Relaxed structures: Al0.0625Ga0.9375As0.4375Sb0.5625/In0.75Al0.25As on InP(001)

Each layer is strained to the substrate's lattice, and an alloy is one quasirandom cell.

A superlattice of the two layers (Al7As35Ga22In19Sb13), relaxed in r2SCAN:
96
Lattice="8.3226 0 0 0 8.3226 0 0 0 36.018" pbc="T T T"
Ga 0.012 4.162 0.798
Ga 4.149 4.203 0.762
Ga 0.103 8.318 0.81
Ga 4.073 8.287 0.801
Sb 6.225 4.184 2.34
As 2.099 8.3 2.283
Sb 6.238 8.304 2.273
Sb 2.097 4.177 2.354
Al 2.177 1.944 3.76
Ga 6.147 2.049 3.834
Ga 2.084 6.356 3.825
Ga 6.243 6.279 3.903
As 4.143 2.02 5.244
As 0.015 6.31 5.244
As 4.149 6.292 5.235
Sb 0.008 2.039 5.276
Ga 4.15 4.163 6.523
Ga 0.012 4.289 6.626
Ga 4.163 8.307 6.699
Ga 8.317 8.22 6.802
Sb 2.112 4.192 8.138
Sb 6.212 4.193 8.14
As 2.11 8.279 8.12
As 6.208 8.278 8.127
Ga 2.084 1.966 9.525
Ga 6.241 1.953 9.551
Ga 2.178 6.346 9.637
Ga 6.136 6.36 9.66
Sb 0.018 2.002 11.119
Sb 4.148 2.032 11.106
Sb 0.01 6.315 11.13
As 4.143 6.32 11.1
Ga 4.16 4.289 12.47
Ga 0 4.157 12.582
Ga 4.088 8.221 12.655
Ga 0.106 8.32 12.811
Sb 2.119 4.182 14.085
Sb 6.205 4.203 14.099
As 2.155 8.278 14.197
Sb 6.198 8.294 14.208
Al 2.225 2 15.575
Ga 6.087 2.12 15.665
Ga 2.099 6.282 15.672
Ga 6.235 6.215 15.775
Sb 0.012 2.075 17.003
As 4.123 2.175 17.13
As 4.14 6.149 17.11
As 0.029 6.251 17.058
Al 4.135 4.177 18.597
In 4.155 8.31 18.601
In 0.034 4.233 18.711
In 0.002 8.255 18.727
As 2.228 4.19 20.146
As 6.105 4.182 20.077
As 2.125 8.297 20.231
As 6.195 8.305 20.209
In 2.151 2.101 21.727
In 6.173 2.115 21.699
In 6.155 6.209 21.743
In 2.171 6.223 21.806
As 8.314 2.096 23.177
As 8.299 6.23 23.225
As 4.171 2.086 23.403
As 4.195 6.239 23.482
Al 4.182 0.027 24.788
In 8.292 0.022 24.766
Al 4.182 4.136 24.787
In 8.293 4.143 24.772
As 2.183 0.003 26.195
As 2.177 4.157 26.172
As 6.128 0.105 26.29
As 6.136 4.058 26.269
Al 6.184 2.097 27.749
In 6.185 6.23 27.744
In 2.137 2.096 27.76
In 2.143 6.225 27.754
As 8.218 2.087 29.122
As 8.321 6.242 29.228
As 4.271 2.181 29.305
As 4.17 6.143 29.403
In 8.3 0.035 30.743
In 4.181 0.025 30.809
Al 4.194 4.138 30.812
In 8.289 4.132 30.759
As 2.166 4.127 32.201
As 2.058 0.028 32.311
As 6.156 4.148 32.301
As 6.263 0.012 32.362
In 2.074 6.206 33.796
In 2.097 2.112 33.868
In 6.23 2.085 33.928
In 6.252 6.235 33.889
As 0.037 6.23 35.45
As 4.128 6.254 35.411
As 0.029 2.089 35.47
As 4.136 2.077 35.497
